Relaxed structures: Ia-3 Dy2O3(110) on P-43m Cu3NbS4(110)

1 cell of Dy2O3(110) on 2 of Cu3NbS4(110), with [1-11] along [1-11]; the film is strained by +3.1% and +3.1% in the plane and −2.3% along its normal. The learned potential PET-MAD placed the film on the substrate, for up to three pairs of terminations. DFT then relaxed up to 6 Å on each side of the interface, with the rest of the substrate held and the rest of the film rigid, and the same atoms of each slab alone.

The strained slab of Ia-3 Dy2O3(110) alone (40 Dy and 60 O atoms), relaxed in r2SCAN+rVV10:
100
Lattice="5.4478 7.7043 0 -5.4478 7.7043 0 0 0 30.24" pbc="T T F"
O -0.923 3.951 6.73
O 4.453 8.049 6.8
Dy 0.457 14.114 6.949
O -0.262 7.799 7.001
Dy 0.343 2.205 7.117
Dy 0.414 9.869 7.132
O 1.279 11.975 7.065
O 1.808 3.877 7.325
Dy 0.353 5.658 7.275
O -3.661 7.989 7.361
Dy -2.366 3.88 8.408
O -1.091 10.121 8.591
Dy -1.884 7.936 8.684
O 1.823 9.583 8.69
O -0.695 13.68 8.676
Dy 3.465 7.932 8.775
O -1.112 5.761 8.921
O 1.859 6.317 8.892
O -0.749 2.242 8.979
Dy -2.343 12.07 8.997
O -3.578 7.831 10.305
Dy 0.405 10.17 10.431
O 1.912 11.975 10.378
O 1.491 3.929 10.542
Dy 0.433 6.026 10.632
Dy 0.445 13.732 10.648
O -0.632 8.108 10.691
Dy 0.46 1.885 10.845
O 4.406 7.776 10.85
O -0.977 11.882 10.93
Dy -2.287 7.676 12.219
O 1.993 6.271 12.27
O 1.56 9.798 12.275
Dy -2.614 4.09 12.44
Dy 2.79 4.091 12.44
O -0.974 5.693 12.386
O -0.975 2.496 12.493
O -3.89 6.098 12.605
O -3.459 9.623 12.609
Dy 3.158 8.213 12.661
Dy 0.465 6.29 14.042
O -1.04 8.122 14.038
O -0.977 11.692 13.954
O 4.819 7.786 14.169
Dy 0.441 2.168 14.265
Dy 0.439 9.871 14.266
O 1.51 4.256 14.361
O 1.919 11.624 14.495
Dy 0.413 13.453 14.488
O 1.857 8.054 14.578
O -1.109 2.416 15.922
O -0.675 5.941 15.926
Dy -2.278 11.533 15.871
O -3.594 9.544 16.038
O -3.592 6.348 16.144
Dy -1.956 7.949 16.092
Dy 3.538 7.948 16.091
Dy -2.281 4.361 16.311
O -0.68 9.948 16.256
O -1.111 13.473 16.262
O 1.855 7.837 17.605
Dy 0.411 2.44 17.693
O 1.922 4.27 17.689
O 1.512 11.637 17.819
Dy 0.439 6.019 17.917
Dy 0.442 13.723 17.917
O 4.82 8.106 18.015
O -1.041 7.768 18.145
Dy 0.469 9.598 18.139
O -0.974 4.202 18.23
Dy 3.143 7.68 19.52
O -3.437 6.281 19.563
O -3.867 9.774 19.575
Dy -2.654 4.069 19.735
Dy 2.837 4.093 19.72
O -0.968 13.375 19.684
O -0.978 10.196 19.792
O 1.531 6.089 19.933
Dy -2.269 8.232 19.927
O 1.981 9.627 19.893
O -0.948 3.915 21.272
O 4.47 8.105 21.269
Dy 0.51 13.958 21.358
O -0.603 7.818 21.502
Dy 0.48 2.141 21.632
Dy 0.466 9.937 21.684
O 1.545 11.962 21.655
O 1.956 3.918 21.799
Dy 0.44 5.766 21.916
O -3.54 8.025 21.955
Dy -2.144 3.726 23.096
O 2.042 9.528 23.093
Dy -1.839 7.934 23.24
Dy 3.528 7.97 23.238
O -0.686 13.634 23.164
O -1.241 10.101 23.268
O -1.36 5.815 23.449
O 1.993 6.261 23.371
Dy -2.164 12.162 23.415
O -0.649 2.128 23.523

The interface (30 Cu, 40 Dy, 10 Nb, 60 O and 40 S atoms), relaxed in r2SCAN+rVV10:
180
Lattice="5.4478 7.7043 0 -5.4478 7.7043 0 0 0 50.4" pbc="T T F"
S -1.273 4.192 6.523
S -1.273 11.896 6.523
Cu -2.482 5.982 6.962
Cu 2.966 5.982 6.962
Nb -2.711 3.847 8.345
Nb -2.711 11.551 8.345
S 1.358 2.036 8.413
Cu 0.012 3.937 8.447
S 1.358 9.74 8.413
Cu 0.012 11.641 8.447
S -4.048 5.806 8.52
S 1.399 5.806 8.52
S -1.413 3.815 10.265
Cu -2.782 9.633 10.316
Cu 2.665 9.633 10.316
S -1.413 11.519 10.265
Cu -2.681 5.737 10.372
Cu 2.767 5.737 10.372
S -1.389 7.705 10.382
S 4.059 7.705 10.382
Cu 0 0 12.265
S -4.059 5.817 12.265
S 1.389 5.817 12.265
Nb -2.724 7.704 12.265
Cu 0 7.704 12.265
Nb 2.724 7.704 12.265
S -4.059 9.592 12.265
S 1.389 9.592 12.265
S -1.389 3.852 14.23
Cu -2.724 5.778 14.191
Cu 2.724 5.778 14.191
S -1.389 7.704 14.152
S 4.059 7.704 14.152
Cu -2.724 9.63 14.191
Cu 2.724 9.63 14.191
S -1.389 11.556 14.23
S 1.389 1.965 16.117
Nb -2.724 3.852 16.117
Cu 0 3.852 16.117
Nb 2.724 3.852 16.117
S -4.058 5.74 16.117
S 1.389 5.74 16.117
S 1.389 9.669 16.117
Cu 0 11.556 16.117
S -1.389 3.852 18.004
Cu -2.724 5.778 18.043
Cu 2.724 5.778 18.043
Cu -2.724 9.63 18.043
Cu 2.724 9.63 18.043
S -1.389 11.556 18.004
S -1.389 7.704 18.082
S 4.059 7.704 18.082
Cu 0 0 19.969
S -4.059 5.817 19.969
S 1.389 5.817 19.969
Nb -2.724 7.704 19.969
Cu 0 7.704 19.969
Nb 2.724 7.704 19.969
S -4.059 9.592 19.969
S 1.389 9.592 19.969
Cu -2.653 5.715 21.844
Cu 2.778 5.716 21.797
S -1.372 7.688 21.846
S -1.416 3.764 21.902
S 4.055 7.691 21.86
Cu -2.74 9.594 21.946
S -1.389 11.511 21.88
Cu 2.638 9.597 21.962
S 1.32 5.753 23.576
Cu 0.059 3.812 23.676
Cu 0.083 11.71 23.68
Nb 2.758 3.914 23.802
S -3.891 5.814 23.792
Nb -2.639 3.866 23.878
S -3.985 9.688 23.899
S 1.364 9.758 23.92
Cu 2.576 6.138 25.333
S -1.283 12.262 25.463
S -1.168 4.062 25.627
Cu -2.583 5.818 25.777
O 2.359 6.853 27.032
O 1.619 3.154 27.285
O -3.578 6.555 27.253
Dy 1.048 8.73 27.317
Dy -4.321 8.786 27.284
Dy 0.728 12.14 27.261
Dy 0.717 5.189 27.544
O -0.429 7.123 27.501
O -0.481 10.28 27.542
O 2.218 10.699 27.526
O -0.554 0.926 28.616
Dy -2.092 10.906 28.789
O -0.542 12.78 28.864
O -0.966 4.718 28.987
Dy -1.979 6.779 28.965
Dy 3.447 6.83 29.02
O -3.117 8.824 29.08
O 1.988 5.109 29.346
O 1.989 8.527 29.319
Dy 3.475 10.391 29.253
O -0.503 7.061 30.711
Dy -4.744 8.448 30.657
O -0.96 10.598 30.72
O -3.46 6.485 30.814
Dy 0.3 4.906 30.887
O 1.995 10.992 30.911
Dy 0.362 12.583 30.904
O -0.464 2.694 31.044
O 4.542 6.917 31.027
Dy 0.663 9.011 31.07
O 1.985 4.78 32.374
Dy -2.021 7.083 32.463
O -3.526 8.915 32.459
O 2.333 8.579 32.59
Dy -2.046 2.961 32.686
Dy -2.047 10.664 32.687
O -0.976 5.048 32.782
Dy 3.375 6.541 32.909
O -0.567 12.416 32.916
O -0.629 8.847 32.999
Dy 0.684 4.621 34.292
O -3.162 6.733 34.347
O 1.853 10.913 34.343
O -0.632 2.633 34.459
Dy -4.443 8.742 34.513
Dy 1.052 8.741 34.512
O 4.817 7.141 34.565
O 1.851 6.562 34.683
O -3.166 10.741 34.677
Dy 0.681 12.858 34.732
O -0.631 8.63 36.025
Dy -2.075 3.233 36.114
O -0.564 5.063 36.11
O -0.974 12.43 36.24
Dy -2.047 6.811 36.338
Dy 3.403 6.811 36.338
O 2.334 8.899 36.436
O -3.527 8.561 36.566
Dy -2.017 10.39 36.56
O -3.46 4.995 36.651
Dy 0.675 8.468 37.943
O -0.927 2.887 37.998
O 4.955 7.064 37.993
O 1.987 6.486 38.109
O 1.987 3.289 38.216
Dy 0.348 4.882 38.163
Dy 0.304 12.588 38.163
O -0.928 6.89 38.328
O -0.497 10.416 38.332
Dy 0.672 1.301 38.384
O 1.981 12.509 39.671
Dy 3.422 7.09 39.767
O 1.92 8.915 39.752
O -3.117 8.575 39.918
Dy -2.046 2.955 39.965
Dy -2.057 10.662 39.981
O -0.997 12.755 40.059
O -0.575 4.71 40.238
Dy -2.086 6.521 40.178
O -0.613 1.15 40.312
O 2.219 6.736 41.63
Dy 0.617 12.329 41.622
O 1.847 3.218 41.692
O -0.63 10.364 41.718
Dy 0.977 8.751 41.842
O -0.658 7.103 41.932
Dy -4.38 8.751 41.939
O 2.271 10.723 41.935
O -3.582 6.56 42.021
Dy 0.597 5.097 42.213
O -0.686 0.982 43.287
O -0.674 12.805 43.302
Dy -2.131 11.026 43.356
Dy -2.074 6.814 43.496
Dy 3.307 6.777 43.509
O -1.216 4.712 43.585
O -2.747 8.882 43.634
Dy 3.423 10.275 43.673
O 1.968 8.642 43.815
O 2.04 5.025 43.886

The strained slab of Ia-3 Dy2O3(110) alone (40 Dy and 60 O atoms), relaxed in r2SCAN+rVV10:
100
Lattice="5.4478 7.7043 0 -5.4478 7.7043 0 0 0 30.24" pbc="T T F"
O 2.309 6.864 6.729
O 1.604 3.179 6.827
Dy 0.779 12.238 6.844
O -0.504 10.427 6.897
O -3.733 6.594 7.012
Dy 1.047 8.724 7.025
Dy -4.33 8.761 7.027
O 2.255 10.776 7.099
Dy 0.814 5.264 7.176
O -0.438 7.172 7.175
O -0.582 0.969 8.3
Dy -2.053 10.929 8.344
O -0.539 12.768 8.46
O -0.943 4.734 8.593
Dy -2.024 6.75 8.569
Dy 3.443 6.85 8.625
O -3.102 8.875 8.752
Dy 3.471 10.439 8.898
O 2.015 5.087 8.977
O 1.986 8.584 8.979
O -0.505 7.068 10.347
Dy -4.756 8.459 10.323
O -0.956 10.603 10.314
Dy 0.298 4.923 10.517
O -3.469 6.499 10.464
Dy 0.349 12.6 10.526
O 1.993 11.021 10.551
O -0.477 2.716 10.682
O 4.542 6.92 10.667
Dy 0.653 9.018 10.728
O 1.983 4.793 12.011
Dy -2.023 7.096 12.099
O -3.528 8.928 12.095
O 2.331 8.591 12.227
Dy -2.048 2.973 12.322
Dy -2.049 10.677 12.323
O -0.979 5.061 12.418
Dy 3.372 6.554 12.545
O -0.631 8.859 12.635
O -0.569 12.429 12.552
Dy 0.682 4.634 13.928
O -3.164 6.746 13.983
O 1.85 10.926 13.979
O -0.635 2.646 14.095
Dy -4.445 8.755 14.149
Dy 1.049 8.754 14.149
O 4.815 7.153 14.202
O 1.849 6.575 14.32
O -3.169 10.754 14.313
Dy 0.679 12.871 14.369
Dy -2.078 3.246 15.75
O -0.566 5.076 15.746
O -0.633 8.643 15.662
O -0.977 12.443 15.876
Dy -2.05 6.824 15.974
Dy 3.401 6.824 15.974
O 2.332 8.912 16.072
O -3.529 8.574 16.202
Dy -2.02 10.403 16.196
O -3.462 5.008 16.287
O -0.929 2.9 17.635
O 4.952 7.077 17.629
Dy 0.672 8.481 17.579
O 1.985 6.498 17.746
Dy 0.346 4.895 17.799
Dy 0.302 12.601 17.799
O 1.985 3.302 17.852
Dy 0.669 1.314 18.02
O -0.93 6.903 17.964
O -0.5 10.429 17.968
O 1.979 12.522 19.307
Dy 3.42 7.103 19.403
O 1.917 8.928 19.388
Dy -2.049 2.968 19.601
O -3.119 8.587 19.554
Dy -2.059 10.675 19.618
O -0.999 12.768 19.695
Dy -2.088 6.534 19.814
O -0.616 1.163 19.948
O -0.577 4.723 19.875
O 1.844 3.231 21.329
O 2.217 6.749 21.266
Dy 0.615 12.342 21.258
O -0.632 10.377 21.355
Dy 0.974 8.764 21.478
O -0.661 7.116 21.568
Dy -4.383 8.764 21.576
O 2.269 10.736 21.572
O -3.584 6.573 21.657
Dy 0.594 5.11 21.849
O -0.689 0.995 22.923
O -0.676 12.818 22.938
Dy -2.134 11.039 22.992
Dy -2.076 6.826 23.132
Dy 3.305 6.79 23.145
O -1.218 4.725 23.222
O -2.75 8.895 23.271
Dy 3.42 10.288 23.309
O 2.037 5.038 23.522
O 1.965 8.655 23.452
